Relaxed structures from a DFT study of an O dangling bond (backed by one Si) near the interface of SiO2 on the polar faces of 4H-SiC

They can include metastable forms and reference structures, such as a clean host or a free molecule. Learned potentials proposed many of the starting structures, and made any amorphous part.

A reaction's end (C91H8O63Si120), relaxed in HSE06:
282
Lattice="11.0972 0 0 -0.4268 11.089 0 -0.8096 0.6209 25.9901" pbc="T T T"
C 4.057 4.634 0.512
C 3.165 7.625 0.636
C 7.962 1.048 0.742
C 4.933 1.633 0.657
C 0.967 5.3 0.732
C 6.153 6.863 0.712
C 8.271 9.032 0.711
C 10.849 0.114 0.779
C 1.885 2.381 0.772
C 10.012 3.052 0.803
C 7.03 3.891 0.789
C 9.182 6.068 0.814
C 0.18 8.29 0.815
C 5.303 9.817 0.791
C 2.316 10.561 0.771
Si 3.626 2.897 1.242
Si 2.749 5.852 1.18
Si 5.733 5.129 1.302
Si 4.873 8.086 1.34
Si 7.032 10.328 1.281
Si 1.458 0.662 1.392
Si 6.595 2.176 1.361
Si 0.605 3.579 1.397
Si 8.735 4.32 1.4
Si -0.228 6.585 1.445
Si 7.851 7.322 1.357
Si 1.893 8.819 1.353
Si 9.979 9.5 1.387
Si 4.033 11.043 1.371
Si 9.631 1.365 1.509
C 2.749 5.843 3.13
C 6.592 2.151 3.245
C 3.619 2.898 3.168
C 5.725 5.111 3.201
C 7.874 7.319 3.238
C 4.875 8.072 3.222
C 1.903 8.805 3.239
C 7.032 10.313 3.198
C 4.033 11.036 3.248
C 1.467 0.668 3.269
C 9.6 1.388 3.342
C 0.618 3.609 3.272
C 8.734 4.357 3.27
C -0.223 6.571 3.297
C 9.997 9.521 3.266
Si 5.308 3.387 3.848
Si 2.34 4.125 3.826
Si 4.446 6.341 3.827
Si 6.59 8.572 3.838
Si 6.169 0.429 3.866
Si 3.184 1.179 3.862
Si 0.209 1.895 3.927
Si 8.296 2.633 3.896
Si 10.444 4.844 3.897
Si 7.435 5.595 3.858
Si 1.496 7.072 3.855
Si 9.579 7.804 3.892
Si 3.605 9.307 3.87
Si 0.617 10.026 3.885
Si 8.724 10.75 3.904
C 5.311 3.38 5.746
C 2.343 4.125 5.735
C 7.44 5.596 5.747
C 4.452 6.343 5.729
C 1.493 7.073 5.749
C 6.588 8.566 5.736
C 6.168 0.416 5.756
C 3.183 1.173 5.762
C 0.2 1.897 5.799
C 8.295 2.631 5.773
C 10.442 4.849 5.773
C 9.583 7.807 5.772
C 3.606 9.304 5.762
C 0.62 10.029 5.777
C 8.722 10.754 5.782
Si 1.481 0.668 6.405
Si 9.577 1.395 6.387
Si 6.584 2.137 6.378
Si 3.612 2.892 6.388
Si 0.64 3.629 6.382
Si 8.726 4.361 6.373
Si 5.727 5.111 6.36
Si 2.762 5.844 6.383
Si -0.217 6.578 6.371
Si 7.862 7.328 6.362
Si 4.883 8.067 6.371
Si 1.906 8.798 6.39
Si 10.009 9.531 6.4
Si 7.013 10.277 6.397
Si 4.035 11.026 6.391
C 8.73 4.358 8.249
C 5.725 5.113 8.242
C -0.212 6.583 8.245
C 7.86 7.334 8.236
C 1.479 0.671 8.292
C 9.576 1.391 8.257
C 6.579 2.127 8.259
C 3.613 2.886 8.285
C 0.644 3.629 8.258
C 2.758 5.843 8.279
C 4.885 8.065 8.264
C 1.906 8.798 8.279
C 10.01 9.536 8.282
C 7.013 10.281 8.286
C 4.034 11.022 8.286
Si 10.04 3.106 8.847
Si 6.99 3.859 8.834
Si 9.162 6.117 8.823
Si 7.873 0.919 8.915
Si 4.881 1.653 8.939
Si 1.909 2.402 8.924
Si 4.033 4.609 8.916
Si 1.052 5.347 8.91
Si 6.163 6.832 8.887
Si 3.188 7.567 8.915
Si 0.197 8.302 8.9
Si 8.295 9.047 8.902
Si 5.307 9.785 8.921
Si 2.331 10.524 8.915
Si -0.665 11.267 8.907
C 10.052 3.094 10.706
C 6.981 3.848 10.682
C 9.161 6.122 10.669
C 7.877 0.924 10.823
C 1.907 2.41 10.827
C 4.037 4.61 10.821
C 1.051 5.343 10.817
C 6.164 6.831 10.781
C 3.192 7.568 10.819
C 0.193 8.296 10.788
C 8.294 9.046 10.794
C 5.308 9.785 10.823
C 2.326 10.525 10.801
C -0.669 11.275 10.796
C 4.878 1.651 10.866
Si 8.731 4.355 11.088
Si 1.471 0.676 11.405
Si 6.604 2.165 11.448
Si 5.77 5.093 11.385
Si -0.259 6.561 11.393
Si 7.881 7.3 11.384
Si 1.896 8.8 11.416
Si 10.012 9.543 11.392
Si 7.018 10.281 11.437
Si 9.586 1.426 11.451
Si 3.6 2.902 11.498
Si 0.602 3.622 11.454
Si 2.763 5.844 11.451
Si 4.9 8.061 11.461
Si 4.021 10.999 11.479
C 8.738 4.338 12.81
C 1.474 0.678 13.261
C 5.816 5.081 13.264
C -0.287 6.531 13.292
C 7.899 7.268 13.277
C 1.876 8.796 13.289
C 10.015 9.557 13.259
C 7.018 10.28 13.324
C 9.581 1.452 13.426
C 6.619 2.178 13.378
C 0.562 3.626 13.406
C 2.783 5.859 13.353
C 4.918 8.055 13.401
C 4.018 10.98 13.4
C 3.581 2.922 13.458
Si 10.192 4.792 13.839
Si 7.637 5.436 13.786
Si 9.594 7.813 13.84
Si 8.354 2.881 13.869
Si 4.554 6.298 13.916
Si 1.419 7.071 13.889
Si 0.616 10.046 13.879
Si 8.728 10.774 13.924
Si 6.168 0.43 13.963
Si 3.159 1.147 13.958
Si 0.223 1.873 13.989
Si 5.347 3.415 13.956
Si 2.244 4.197 14.038
Si 6.663 8.526 13.955
Si 3.554 9.214 14.03
C 8.718 4.407 15.127
H 1.26 7.141 15.337
O 4.791 6.161 15.544
O 9.538 7.942 15.469
O 0.667 10.213 15.523
O 6.062 0.446 15.579
O 2.949 1.027 15.587
O 0.424 1.656 15.649
O 5.511 3.63 15.585
O 6.991 8.56 15.585
O 3.323 8.938 15.647
O 8.734 10.51 15.554
O 1.988 4.486 15.653
Si 8.487 9.001 16.119
Si 1.525 0.542 16.213
H 8.701 4.447 16.212
Si 5.181 4.914 16.512
Si 6.213 0.752 17.142
H 10.392 1.763 17.083
Si 2.395 5.136 17.088
O 2.439 6.751 17.084
Si 3.07 8.247 17.107
O 7.444 1.776 17.326
O 3.874 4.571 17.396
O 6.264 5.277 17.648
O 4.88 1.465 17.739
O 8.748 8.944 17.686
O 4.525 8.191 17.794
O 1.218 11.491 17.813
O 10.011 1.549 17.943
O 6.058 10.409 17.86
O 2.073 9.096 18.058
O 1.503 4.593 18.322
Si 8.602 2.158 18.383
O 8.709 3.78 18.509
Si 5.569 9.073 18.637
O 8.941 6.481 18.708
Si 8.383 7.988 18.931
Si 1.473 10.319 18.932
O 6.773 8.075 19.038
Si 4.543 2.22 19.136
Si 5.868 5.039 19.242
O 2.983 2.608 19.271
O 5.472 3.487 19.409
Si 8.686 5.074 19.483
Si 1.88 3.715 19.646
H 4.82 5.938 19.713
O 0.066 10.02 19.654
O 8.173 1.462 19.779
O 4.859 9.559 19.989
O 7.21 5.23 20.127
O 0.524 3.013 20.183
O 2.508 10.659 20.152
O 4.953 1.166 20.279
O 9.043 8.596 20.257
O 9.776 4.852 20.647
Si 4.054 10.769 20.666
Si 10.088 9.688 20.813
O 2.432 4.659 20.871
Si 8.673 1.165 21.279
Si -0.517 3.6 21.289
O 9.245 10.976 21.309
O 9.543 2.459 21.735
O 1.056 6.697 21.764
O -0.242 9.01 22.068
O 7.349 0.939 22.204
Si 1.655 5.245 22.173
O 4.516 10.687 22.217
O 0.413 4.218 22.483
Si 0.196 7.634 22.764
Si 5.623 11.531 23.063
O 9.975 6.79 23.223
O 2.535 5.493 23.509
O 5.223 1.57 23.842
O 1.147 7.921 24.048
O 8.833 4.462 24.128
O 4.12 3.701 24.242
O 9.756 2.034 24.339
O 5.073 5.997 24.325
O 3.932 8.188 24.286
O 6.673 8.25 24.303
O 6.165 10.654 24.294
O 2.628 1.584 24.383
O 2.378 10.119 24.351
O 8.71 10.38 24.358
O -0.002 11.253 24.353
Si 9.592 5.877 24.492
Si 3.678 5.175 24.615
Si 4.081 2.204 24.762
Si 5.314 7.518 24.836
Si 2.437 8.565 24.778
Si 7.311 9.678 24.848
Si 1.498 11.325 24.92
Si 9.63 11.631 24.907
Si 8.796 3.123 25.07
O -0.098 5.669 25.311
O 7.446 2.145 25.357
O 8.554 6.764 25.373
H 0.993 3.01 25.668
H 6.251 4.499 25.685
H -0.649 8.866 25.711
H 4.464 10.45 25.688

A reaction's end (C91H8O63Si120), relaxed in HSE06:
282
Lattice="11.0972 0 0 -0.4268 11.089 0 -0.8096 0.6209 25.9901" pbc="T T T"
C 4.054 4.637 0.512
C 3.16 7.627 0.636
C 7.957 1.05 0.741
C 4.927 1.636 0.658
C 0.964 5.302 0.733
C 6.149 6.866 0.713
C 8.267 9.033 0.714
C 10.844 0.116 0.778
C 1.88 2.383 0.771
C 10.008 3.054 0.801
C 7.026 3.893 0.789
C 9.178 6.07 0.814
C 0.175 8.292 0.814
C 5.297 9.82 0.792
C 2.311 10.563 0.77
Si 3.621 2.9 1.244
Si 2.745 5.854 1.181
Si 5.73 5.132 1.304
Si 4.868 8.089 1.342
Si 7.027 10.329 1.282
Si 1.453 0.664 1.392
Si 6.59 2.178 1.361
Si 0.601 3.581 1.397
Si 8.73 4.322 1.401
Si -0.232 6.586 1.446
Si 7.848 7.324 1.359
Si 1.888 8.821 1.354
Si 9.975 9.502 1.388
Si 4.027 11.045 1.372
Si 9.626 1.367 1.509
C 2.744 5.845 3.129
C 6.587 2.153 3.244
C 3.614 2.901 3.168
C 5.72 5.114 3.201
C 7.869 7.321 3.239
C 4.87 8.075 3.223
C 1.898 8.807 3.238
C 7.027 10.315 3.197
C 4.027 11.038 3.248
C 1.462 0.67 3.268
C 9.595 1.39 3.34
C 0.612 3.611 3.271
C 8.728 4.359 3.27
C -0.229 6.573 3.296
C 9.992 9.523 3.266
Si 5.302 3.389 3.848
Si 2.335 4.128 3.826
Si 4.441 6.343 3.828
Si 6.584 8.574 3.839
Si 6.163 0.431 3.867
Si 3.178 1.181 3.862
Si 0.204 1.897 3.927
Si 8.291 2.635 3.895
Si 10.438 4.846 3.897
Si 7.43 5.597 3.859
Si 1.49 7.074 3.856
Si 9.574 7.806 3.893
Si 3.599 9.309 3.87
Si 0.611 10.028 3.886
Si 8.718 10.752 3.905
C 5.305 3.383 5.744
C 2.337 4.128 5.734
C 7.434 5.598 5.747
C 4.446 6.346 5.729
C 1.487 7.075 5.748
C 6.582 8.568 5.736
C 6.162 0.419 5.755
C 3.177 1.175 5.761
C 0.194 1.899 5.797
C 8.289 2.634 5.772
C 10.435 4.851 5.772
C 9.577 7.809 5.772
C 3.6 9.306 5.761
C 0.614 10.031 5.776
C 8.716 10.756 5.781
Si 1.475 0.67 6.405
Si 9.571 1.397 6.386
Si 6.577 2.139 6.378
Si 3.606 2.895 6.388
Si 0.633 3.631 6.381
Si 8.72 4.363 6.373
Si 5.721 5.114 6.361
Si 2.756 5.846 6.383
Si -0.223 6.581 6.371
Si 7.856 7.33 6.362
Si 4.877 8.069 6.372
Si 1.9 8.8 6.39
Si 10.003 9.533 6.4
Si 7.007 10.279 6.397
Si 4.029 11.028 6.391
C 8.723 4.361 8.247
C 5.718 5.115 8.241
C -0.219 6.586 8.244
C 7.853 7.336 8.235
C 1.472 0.673 8.29
C 9.569 1.394 8.254
C 6.572 2.129 8.257
C 3.606 2.889 8.283
C 0.638 3.632 8.255
C 2.752 5.846 8.278
C 4.878 8.068 8.264
C 1.899 8.8 8.278
C 10.004 9.538 8.28
C 7.006 10.283 8.285
C 4.027 11.024 8.285
Si 10.033 3.109 8.845
Si 6.983 3.861 8.832
Si 9.155 6.119 8.821
Si 7.866 0.921 8.914
Si 4.874 1.654 8.939
Si 1.902 2.405 8.922
Si 4.025 4.611 8.916
Si 1.045 5.351 8.908
Si 6.155 6.835 8.887
Si 3.18 7.57 8.917
Si 0.191 8.305 8.901
Si 8.289 9.05 8.901
Si 5.3 9.787 8.921
Si 2.325 10.525 8.915
Si -0.672 11.27 8.906
C 10.045 3.097 10.702
C 6.973 3.85 10.68
C 9.154 6.125 10.667
C 7.87 0.926 10.819
C 1.898 2.413 10.822
C 4.028 4.611 10.82
C 1.044 5.348 10.813
C 6.156 6.833 10.781
C 3.183 7.572 10.821
C 0.186 8.3 10.788
C 8.287 9.049 10.792
C 5.3 9.787 10.823
C 2.32 10.526 10.799
C -0.677 11.278 10.792
C 4.87 1.652 10.865
Si 8.724 4.357 11.084
Si 1.464 0.677 11.402
Si 9.579 1.43 11.449
Si 6.597 2.166 11.445
Si 0.595 3.628 11.45
Si 5.761 5.095 11.383
Si -0.266 6.565 11.392
Si 7.873 7.303 11.382
Si 1.887 8.805 11.422
Si 10.005 9.547 11.393
Si 7.011 10.283 11.434
Si 3.589 2.901 11.497
Si 2.755 5.847 11.451
Si 4.891 8.063 11.463
Si 4.012 11 11.481
C 8.729 4.34 12.806
C 1.467 0.68 13.249
C 5.807 5.08 13.262
C -0.296 6.535 13.29
C 7.891 7.271 13.276
C 1.864 8.803 13.298
C 10.005 9.562 13.259
C 7.011 10.282 13.32
C 9.575 1.458 13.416
C 6.612 2.178 13.374
C 0.555 3.636 13.393
C 2.775 5.861 13.356
C 4.909 8.056 13.404
C 4.009 10.981 13.405
C 3.569 2.919 13.453
Si 10.184 4.794 13.831
Si 7.627 5.438 13.779
Si 9.586 7.819 13.838
Si 8.35 2.881 13.864
Si 5.334 3.41 13.946
Si 4.547 6.298 13.916
Si 1.41 7.074 13.89
Si 0.602 10.061 13.892
Si 8.721 10.783 13.92
Si 6.162 0.429 13.958
Si 3.142 1.144 13.969
Si 0.222 1.883 13.983
Si 2.238 4.195 14.033
Si 6.655 8.529 13.952
Si 3.543 9.216 14.036
C 8.703 4.409 15.116
H 1.247 7.136 15.338
O 4.794 6.155 15.547
O 9.528 7.944 15.47
O 0.629 10.246 15.532
O 8.715 10.516 15.546
O 6.076 0.44 15.578
O 2.931 1.016 15.592
O 0.452 1.713 15.609
O 5.485 3.612 15.58
O 6.982 8.559 15.584
O 2.008 4.477 15.656
O 3.316 8.928 15.654
Si 8.478 9.01 16.108
Si 1.476 0.588 16.229
H 8.67 4.446 16.199
Si 5.181 4.901 16.502
Si 6.215 0.725 17.142
Si 2.399 5.129 17.089
O 2.417 6.742 17.088
Si 3.054 8.238 17.111
O 7.474 1.717 17.363
O 3.887 4.595 17.423
O 6.306 5.216 17.62
O 4.889 1.457 17.726
O 8.737 8.962 17.679
O 4.511 8.159 17.802
O 1.256 11.493 17.82
O 6.039 10.38 17.865
O 10.156 1.548 18
H 9.922 3.636 18.144
O 2.064 9.08 18.071
O 1.499 4.57 18.321
Si 8.72 1.864 18.374
O 9.001 3.785 18.448
Si 5.554 9.042 18.641
O 8.982 6.519 18.734
Si 8.383 8.026 18.932
Si 1.474 10.322 18.928
O 6.772 8.046 19.03
Si 4.546 2.186 19.131
Si 5.915 4.979 19.209
O 2.992 2.594 19.278
O 5.463 3.459 19.411
Si 8.793 5.116 19.499
Si 1.898 3.704 19.651
H 4.95 5.938 19.731
O 0.07 10.017 19.661
O 8.1 1.487 19.824
O 4.86 9.522 20.003
O 7.303 5.057 20.052
O 0.547 3.009 20.206
O 2.511 10.639 20.16
O 4.963 1.131 20.266
O 9.016 8.641 20.264
O 9.862 4.876 20.657
Si 4.057 10.741 20.671
Si 10.09 9.713 20.818
O 2.445 4.668 20.866
Si 8.665 1.181 21.304
Si -0.478 3.59 21.32
O 9.255 11.008 21.318
O 9.535 2.489 21.736
O 1.051 6.696 21.763
O -0.257 9.01 22.07
O 7.356 0.949 22.244
Si 1.674 5.255 22.175
O 4.528 10.677 22.22
O 0.449 4.21 22.51
Si 0.191 7.635 22.764
Si 5.619 11.53 23.078
O 9.972 6.785 23.219
O 2.555 5.517 23.503
O 5.21 1.57 23.843
O 1.143 7.924 24.045
O 8.834 4.461 24.124
O 4.109 3.703 24.24
O 9.751 2.033 24.336
O 5.081 5.997 24.329
O 3.928 8.184 24.286
O 6.671 8.252 24.302
O 6.154 10.654 24.312
O 2.617 1.586 24.383
O 2.375 10.12 24.35
O 8.702 10.382 24.357
O -0.008 11.25 24.352
Si 9.589 5.878 24.494
Si 3.683 5.18 24.62
Si 4.07 2.207 24.765
Si 5.313 7.52 24.839
Si 2.434 8.566 24.778
Si 7.307 9.679 24.853
Si 1.492 11.325 24.921
Si 9.625 11.631 24.909
Si 8.792 3.123 25.069
O -0.1 5.674 25.311
O 7.441 2.147 25.355
O 8.548 6.762 25.371
H 0.989 3.013 25.667
H 6.247 4.501 25.685
H -0.654 8.868 25.71
H 4.457 10.451 25.69
